Relaxed point defects in Mn2FeGe3 (Cmmm)

Each is one defect in a periodic cell, named by the atoms that it adds and removes. Nearby atoms may have rearranged, and its site needn't be the most stable one. Unless it was free, the lattice is the bulk crystal's, which may come from another functional.

One interstitial H atom (Fe6Ge18HMn12, net moment 37.1 μB), relaxed in r2SCAN with the lattice free:
37
Lattice="0 0 -8.1648 -7.6024 4.3217 4.0824 -15.2047 17.2868 16.3295" pbc="T T T"
Mn -3.805 2.168 -4.078
Ge -7.634 5.715 -2.047
Mn -3.805 2.168 -0.015
Fe -7.587 4.32 0.011
Ge -5.069 4.32 0
Mn -8.859 6.489 0.005
Mn -6.332 6.481 -0.005
Ge -2.531 2.868 2.036
Ge -7.569 5.76 2.036
Ge -10.133 7.251 2.036
Ge -10.133 10.032 2.036
Fe -7.587 4.32 4.061
Ge -5.069 4.32 4.072
Mn -8.859 6.489 4.067
Mn -6.332 6.481 4.077
Fe -10.133 8.642 4.096
Mn -11.407 10.794 4.067
Ge -10.133 10.093 6.118
Ge -12.632 11.568 6.118
Ge -12.632 14.359 6.118
Fe -10.133 8.642 8.141
Mn -16.461 15.116 8.149
Mn -11.407 10.794 8.169
Ge -15.197 12.963 8.165
Fe -12.679 12.963 8.176
Mn -13.934 15.124 8.159
Ge -12.697 11.523 10.201
Ge -12.697 14.404 10.201
Ge -15.237 15.89 10.201
Ge -15.197 12.963 12.236
Fe -12.679 12.963 12.225
Mn -13.934 15.124 12.242
Mn -16.461 15.116 12.252
Ge -17.735 17.285 12.555
Ge -15.172 15.845 14.283
H -17.735 17.285 14.283
Ge -17.735 17.285 16.011

One interstitial B atom (BFe12Ge36Mn24, net moment 73.6 μB), relaxed in r2SCAN with the lattice free:
73
Lattice="-5.0772 -8.6469 0 -5.0557 8.6342 0 0 0 -12.2453" pbc="T T T"
Ge -5.081 -4.321 -12.176
Mn -8.861 -2.162 -12.233
Mn -6.341 -2.16 -12.209
Fe -10.087 0.02 -12.232
Ge -7.584 0.002 -12.174
Mn -8.852 2.16 -12.206
Mn -6.324 2.167 -12.227
Fe -7.589 4.302 -12.224
Ge -5.097 -7.218 -10.205
Ge -7.614 -2.904 -10.2
Ge -2.502 -2.844 -10.231
Ge -5.037 -1.406 -10.212
Ge -5.032 1.427 -10.216
Ge -7.579 2.908 -10.192
Ge -2.533 2.881 -10.219
Ge -5.109 7.218 -10.23
Fe -5.081 -8.631 -8.169
Mn -6.342 -6.473 -8.169
Mn -3.807 -6.467 -8.169
Fe -7.606 -4.32 -8.169
Ge -5.065 -4.309 -8.169
Fe -2.527 -4.298 -8.169
Mn -6.331 -2.151 -8.169
Mn -3.794 -2.149 -8.169
Mn -1.27 -2.138 -8.169
Ge -7.601 0.006 -8.169
Fe -5.057 0.007 -8.169
Ge -2.53 0.015 -8.169
Mn -6.318 2.162 -8.169
Mn -3.792 2.167 -8.169
Ge -5.059 4.328 -8.169
Mn -3.804 6.494 -8.169
Ge -5.097 -7.217 -6.133
Ge -7.614 -2.904 -6.139
Ge -2.502 -2.844 -6.107
Ge -5.037 -1.406 -6.126
Ge -5.032 1.427 -6.122
Ge -7.579 2.908 -6.146
Ge -2.533 2.881 -6.119
Ge -5.109 7.218 -6.108
Ge -5.081 -4.321 -4.162
Ge -7.584 0.002 -4.164
Mn -6.325 -6.47 -4.073
Fe -7.605 -4.313 -4.09
Mn -8.861 -2.162 -4.105
Mn -6.341 -2.16 -4.129
Mn -3.811 -2.156 -4.057
Fe -10.087 0.02 -4.107
Fe -5.084 0.008 -4.081
Mn -8.852 2.16 -4.132
Mn -6.324 2.167 -4.111
Mn -3.8 2.177 -4.055
Fe -7.589 4.302 -4.115
Ge -5.065 4.334 -4.072
Mn -1.284 -2.127 -3.934
Ge -2.532 0.03 -3.766
Ge -5.022 -7.163 -2.046
Ge -2.784 -3.215 -2.046
Ge -7.557 -2.887 -2.046
Ge -5.193 -1.412 -2.046
B -2.073 -1.211 -2.046
Ge -5.093 1.433 -2.046
Ge -7.591 2.758 -2.046
Ge -2.511 2.942 -2.046
Ge -4.834 7.33 -2.046
Ge -2.532 0.03 -0.327
Mn -1.284 -2.127 -0.159
Mn -6.325 -6.47 -0.02
Fe -7.605 -4.313 -0.003
Mn -3.811 -2.156 -0.036
Fe -5.084 0.008 -0.012
Mn -3.8 2.177 -0.038
Ge -5.065 4.334 -0.021

One interstitial He atom (Fe12Ge36HeMn24, net moment 73.3 μB), relaxed in r2SCAN with the lattice free:
73
Lattice="-5.0546 -8.6122 -0.0001 -5.0546 8.6123 0 -0.0001 0 -12.298" pbc="T T T"
Ge -2.545 -0.01 -12.129
Ge -5.06 -7.192 -10.258
Ge -7.599 -2.886 -10.263
Ge -2.545 -2.904 -10.257
Ge -5.084 -1.44 -10.257
Ge -5.084 1.42 -10.257
Ge -7.599 2.867 -10.263
Ge -2.545 2.884 -10.257
Ge -5.06 7.172 -10.258
Mn -3.806 -6.467 -8.213
Ge -5.071 -4.316 -8.213
Fe -2.544 -4.317 -8.213
Mn -6.337 -2.164 -8.213
Mn -3.809 -2.163 -8.213
Mn -1.279 -2.163 -8.213
Ge -7.599 -0.009 -8.213
Fe -5.075 -0.01 -8.213
Ge -2.544 -0.009 -8.213
Fe -0.013 -0.01 -8.213
Mn -6.337 2.145 -8.213
Mn -3.81 2.144 -8.213
Mn -1.279 2.144 -8.213
Ge -5.071 4.297 -8.213
Fe -2.544 4.298 -8.213
Mn -3.806 6.448 -8.213
Ge -5.059 -7.192 -6.168
Ge -7.599 -2.886 -6.162
Ge -2.544 -2.904 -6.168
Ge -5.084 -1.44 -6.168
Ge -5.084 1.421 -6.168
Ge -7.599 2.867 -6.162
Ge -2.544 2.885 -6.168
Ge -5.059 7.172 -6.168
Ge -2.545 -0.01 -4.297
Mn -3.809 -6.47 -4.109
Ge -5.072 -4.316 -4.113
Fe -2.544 -4.318 -4.113
Mn -6.335 -2.162 -4.11
Mn -3.809 -2.165 -4.126
Mn -1.281 -2.165 -4.126
Ge -7.599 -0.01 -4.106
Fe -5.071 -0.01 -4.125
Fe -0.019 -0.01 -4.124
Mn -6.335 2.143 -4.11
Mn -3.809 2.146 -4.126
Mn -1.281 2.146 -4.125
Ge -5.072 4.297 -4.112
Fe -2.545 4.298 -4.113
Mn -3.809 6.451 -4.109
Ge -5.078 -7.196 -2.064
Ge -7.599 -2.89 -2.064
Ge -2.545 -2.893 -2.064
Ge -5.066 -1.436 -2.064
He -2.547 -0.011 -2.064
Ge -5.066 1.416 -2.064
Ge -7.599 2.871 -2.064
Ge -2.545 2.874 -2.064
Ge -5.078 7.177 -2.064
Mn -3.809 -6.47 -0.018
Ge -5.072 -4.316 -0.015
Fe -2.545 -4.318 -0.014
Mn -6.335 -2.162 -0.017
Mn -3.809 -2.165 -0.002
Mn -1.281 -2.165 -0.002
Ge -7.6 -0.01 -0.021
Fe -5.071 -0.01 -0.003
Fe -0.019 -0.01 -0.003
Mn -6.335 2.142 -0.018
Mn -3.809 2.146 -0.002
Mn -1.281 2.146 -0.002
Ge -5.072 4.296 -0.015
Fe -2.545 4.298 -0.014
Mn -3.809 6.45 -0.018

One interstitial F atom (FFe12Ge36Mn24, net moment 73.6 μB), relaxed in r2SCAN with the lattice free:
73
Lattice="-5.0617 -8.6296 0 -5.0617 8.6296 0 -0.0001 0 -12.2912" pbc="T T T"
Ge -7.556 0.017 -12.232
Ge -5.037 -7.186 -10.267
Ge -7.557 -2.895 -10.267
Ge -2.495 -2.865 -10.267
Ge -5.016 -1.41 -10.267
F -7.559 0.017 -10.267
Ge -5.016 1.444 -10.267
Ge -7.557 2.929 -10.267
Ge -2.495 2.898 -10.267
Ge -5.037 7.22 -10.267
Ge -7.556 0.017 -8.301
Mn -6.295 -6.455 -8.214
Fe -7.557 -4.305 -8.214
Ge -5.026 -4.298 -8.216
Mn -8.833 -2.158 -8.208
Mn -6.281 -2.159 -8.208
Mn -3.757 -2.142 -8.214
Fe -10.104 0.017 -8.206
Fe -5.01 0.017 -8.207
Ge -2.496 0.017 -8.214
Mn -8.833 2.192 -8.208
Mn -6.281 2.192 -8.208
Mn -3.757 2.175 -8.214
Fe -7.557 4.338 -8.214
Ge -5.026 4.332 -8.216
Mn -6.295 6.488 -8.214
Ge -5.027 -7.191 -6.169
Ge -7.557 -2.876 -6.169
Ge -2.495 -2.868 -6.166
Ge -5.025 -1.405 -6.17
Ge -5.025 1.439 -6.17
Ge -7.557 2.91 -6.169
Ge -2.495 2.902 -6.166
Ge -5.027 7.224 -6.169
Mn -6.29 -6.457 -4.122
Fe -7.557 -4.298 -4.121
Ge -5.026 -4.298 -4.121
Mn -8.823 -2.14 -4.122
Mn -6.291 -2.14 -4.122
Mn -3.762 -2.14 -4.122
Fe -10.086 0.017 -4.122
Ge -7.557 0.017 -4.122
Fe -5.027 0.017 -4.122
Ge -2.495 0.017 -4.122
Mn -8.823 2.174 -4.122
Mn -6.291 2.173 -4.122
Mn -3.762 2.173 -4.122
Fe -7.557 4.331 -4.121
Ge -5.026 4.332 -4.121
Mn -6.29 6.49 -4.122
Ge -5.027 -7.191 -2.074
Ge -7.557 -2.876 -2.074
Ge -2.495 -2.868 -2.077
Ge -5.025 -1.405 -2.073
Ge -5.025 1.439 -2.073
Ge -7.557 2.91 -2.074
Ge -2.495 2.902 -2.077
Ge -5.027 7.224 -2.074
Mn -6.295 -6.455 -0.029
Fe -7.557 -4.305 -0.029
Ge -5.026 -4.298 -0.027
Mn -8.833 -2.158 -0.035
Mn -6.281 -2.159 -0.035
Mn -3.757 -2.142 -0.029
Fe -10.104 0.017 -0.037
Fe -5.01 0.017 -0.036
Ge -2.495 0.017 -0.029
Mn -8.833 2.192 -0.035
Mn -6.281 2.192 -0.035
Mn -3.757 2.175 -0.029
Fe -7.557 4.338 -0.029
Ge -5.026 4.332 -0.027
Mn -6.295 6.488 -0.029

One interstitial N atom (Fe12Ge36Mn24N, net moment 74.5 μB), relaxed in r2SCAN with the lattice free:
73
Lattice="-5.0555 -8.6354 0 -5.0836 8.652 0 0 0 -12.312" pbc="T T T"
Ge -5.06 -4.323 -12.297
Mn -6.354 -2.14 -12.267
Ge -7.62 0.025 -12.26
Fe -5.091 0.034 -12.273
Ge -2.526 0.021 -12.297
Mn -6.335 2.175 -12.305
Fe -7.579 4.315 -12.273
Ge -5.051 4.324 -12.26
Mn -6.316 6.489 -12.267
Ge -5.054 -7.197 -10.264
Ge -7.608 -2.887 -10.254
Ge -2.561 -2.881 -10.266
Ge -5.025 -1.421 -10.266
Ge -5.061 1.443 -10.254
Ge -7.609 2.907 -10.254
Ge -2.533 2.894 -10.264
Ge -5.062 7.237 -10.254
Mn -6.321 -6.469 -8.218
Fe -7.596 -4.308 -8.218
Ge -5.057 -4.317 -8.218
Fe -2.526 -4.314 -8.218
Mn -3.793 -2.151 -8.218
Mn -1.263 -2.155 -8.218
Mn -8.863 -2.143 -8.218
Mn -6.324 -2.147 -8.218
Fe -10.13 0.022 -8.218
Ge -7.593 0.014 -8.218
Fe -5.061 0.011 -8.218
Ge -2.529 0.014 -8.218
Mn -8.87 2.174 -8.218
Mn -6.335 2.175 -8.218
Mn -3.8 2.176 -8.218
Ge -5.077 4.335 -8.218
Ge -5.054 -7.197 -6.171
Ge -7.608 -2.887 -6.182
Ge -2.561 -2.881 -6.169
Ge -5.025 -1.421 -6.169
Ge -5.061 1.443 -6.181
Ge -7.609 2.907 -6.181
Ge -2.533 2.894 -6.171
Ge -5.062 7.237 -6.182
Mn -6.354 -2.14 -4.168
Ge -7.62 0.025 -4.175
Fe -5.091 0.034 -4.162
Fe -7.579 4.315 -4.162
Ge -5.051 4.324 -4.175
Mn -6.316 6.489 -4.168
Fe -5.055 -8.63 -4.118
Mn -6.321 -6.469 -4.122
Mn -3.792 -6.47 -4.12
Fe -7.588 -4.308 -4.118
Ge -5.06 -4.323 -4.138
Mn -8.863 -2.143 -4.123
Ge -2.526 0.021 -4.138
Mn -6.335 2.175 -4.131
Mn -3.795 2.167 -4.12
Mn -3.793 -2.151 -4.009
Ge -5.069 -7.194 -2.062
Ge -2.204 -3.111 -2.062
Ge -7.599 -2.894 -2.062
N -3.793 -2.151 -2.062
Ge -5.383 -1.191 -2.062
Ge -5.052 1.496 -2.062
Ge -7.619 2.854 -2.062
Ge -2.518 2.892 -2.062
Ge -5.071 7.243 -2.062
Mn -3.793 -2.151 -0.115
Fe -5.055 -8.63 -0.005
Mn -6.321 -6.469 -0.001
Mn -3.792 -6.47 -0.003
Fe -7.588 -4.308 -0.005
Mn -8.863 -2.143 -0.001
Mn -3.795 2.167 -0.003

One interstitial C atom (CFe12Ge36Mn24, net moment 73 μB), relaxed in r2SCAN with the lattice free:
73
Lattice="-5.1065 -8.6057 0.0192 -5.1065 8.6057 0.0193 0.0442 0 -12.2515" pbc="T T T"
Mn -3.85 -2.186 -12.228
Fe -5.158 -0.002 -12.21
Mn -3.85 2.182 -12.228
Ge -2.966 -0.002 -11.218
Ge -4.95 -7.16 -10.227
Ge -7.635 -2.902 -10.207
Ge -2.524 -2.927 -10.242
Ge -5.225 -1.498 -10.207
Ge -5.225 1.495 -10.207
Ge -7.635 2.898 -10.207
Ge -2.524 2.924 -10.242
Ge -4.95 7.157 -10.227
Ge -2.553 -0.002 -8.634
Mn -6.346 -6.457 -8.23
Mn -3.797 -6.443 -8.152
Ge -5.084 -4.309 -8.159
Fe -2.53 -4.296 -8.181
Mn -3.827 -2.162 -8.211
Fe -10.164 -0.002 -8.203
Fe -5.131 -0.002 -8.196
Mn -3.827 2.158 -8.211
Ge -5.084 4.305 -8.159
Fe -2.53 4.293 -8.181
Mn -3.798 6.44 -8.152
Mn -6.346 6.454 -8.23
Mn -6.377 -2.167 -8.132
Ge -7.642 -0.002 -8.123
Mn -6.377 2.163 -8.132
Ge -5.132 -7.206 -6.162
Ge -2.521 -2.834 -6.163
Ge -2.521 2.83 -6.163
Ge -5.132 7.202 -6.162
Ge -7.624 -2.91 -6.123
Ge -5.057 -1.404 -6.147
Ge -5.057 1.401 -6.147
Ge -7.624 2.906 -6.123
Mn -6.356 -6.467 -4.079
Ge -5.082 -4.305 -4.106
Fe -2.527 -4.284 -4.111
Mn -8.908 -2.163 -4.132
Mn -6.352 -2.155 -4.088
Mn -3.808 -2.143 -4.104
Fe -10.177 -0.002 -4.083
Ge -7.633 -0.002 -4.112
Fe -5.087 -0.002 -4.09
Ge -2.527 -0.002 -4.094
Mn -3.808 2.139 -4.104
Mn -8.909 2.159 -4.132
Mn -6.352 2.152 -4.088
Ge -5.082 4.301 -4.106
Fe -2.527 4.28 -4.111
Mn -6.356 6.463 -4.079
Ge -5.003 -7.156 -2.094
Ge -7.644 -2.918 -2.07
Ge -2.562 -2.821 -2.056
Ge -2.562 2.817 -2.056
Ge -7.644 2.914 -2.07
Ge -5.003 7.153 -2.094
Ge -5.066 -1.393 -2.03
Ge -5.066 1.389 -2.03
C -1.479 -0.002 -0.072
Ge -5.146 -4.35 -0.042
Fe -2.563 -4.266 -0.039
Mn -6.402 -2.21 -0.039
Mn -1.296 -2.014 -0.038
Fe -9.934 -0.002 -0.046
Ge -7.571 -0.002 -0.046
Mn -1.296 2.01 -0.038
Mn -8.917 2.179 -0.025
Mn -6.402 2.207 -0.039
Ge -5.146 4.347 -0.042
Fe -2.563 4.263 -0.039
Mn -3.811 6.423 -0.044
